Computed properties of Na2Au2Se3S (Amm2)

This crystal was modelled from RbAuS2 (P4/mbm; itself a constructed crystal) by replacing 75% of the S by Se in an ordered pattern, then replacing Rb by Na.

Method
We optimised the atoms and lattice with plane-wave r2SCAN in our DFT code, keeping the symmetry. For comparison we relaxed it with the hybrid HSE06 (our DFT code) and PBEsol (our DFT code).

Computing times, on virtual CPUs of a shared AMD EPYC server
Method | k-points | One run
r2SCAN (our DFT code) | 4×4×9 | 86 s on 1 CPU
PBEsol (our DFT code) | 4×4×9 | 48 s on 1 CPU
r2SCAN+SOC (our DFT code) | 4×4×9 | 1.8 min on 4 CPUs
HLE17 (VASP) | 4×4×9 | not given
HSE06 (our DFT code) | 4×4×9 | 88 s on 4 CPUs
One run is the wall time to compute the 8-atom cell from scratch, at fixed geometry with those k-points, plus any analysis of its bands, orbitals and charges, which differs between methods.

A machine-learned potential finds that this structure, once disturbed, distorts and gains at least 38 meV per atom. The formation energy's elemental references include the S8 molecule.

Structure
The crystal is orthorhombic, Amm2 (No. 38), with a = 3.577 Å, b = 10.373 Å, c = 10.283 Å. Its sites are Se 4e (1/2, 0.3338, 0.0002), 2b (1/2, 0, 0.8387); S 2b (1/2, 0, 0.1600); Na 4d (0, 0.2336, 0.2468); Au 2a (0, 0, 0.5020), 2a (0, 0, 0.0052).

Properties
Property | Method and value
Band gap (eV) | r2SCAN gives 0.73, HSE06 gives 1.39, PBEsol gives 0.45
Formation energy (eV/atom) | r2SCAN gives −0.572, HSE06 gives −0.507, PBEsol gives −0.462
Volume per atom (Å³) | r2SCAN gives 23.85, HSE06 gives 24.29, PBEsol gives 23.09
Harmonic-mean electron mass (m_e) | r2SCAN gives 0.625, HSE06 gives 0.594, PBEsol gives 0.591
Harmonic-mean hole mass (m_e) | r2SCAN gives 0.83, HSE06 gives 0.82, PBEsol gives 0.77
Highest TO phonon at Γ (cm⁻¹) | r2SCAN gives 311, PBEsol gives 307

In r2SCAN the gap is indirect; the valence edge is mainly Se p; the conduction edge is mainly Se p and Au d. HLE17 in the program VASP disagrees on the harmonic-mean electron mass, giving 0.893 m_e.

Stability
At 0 K, r2SCAN finds it unstable, with imaginary vibration at the zone centre (down to 28i cm⁻¹).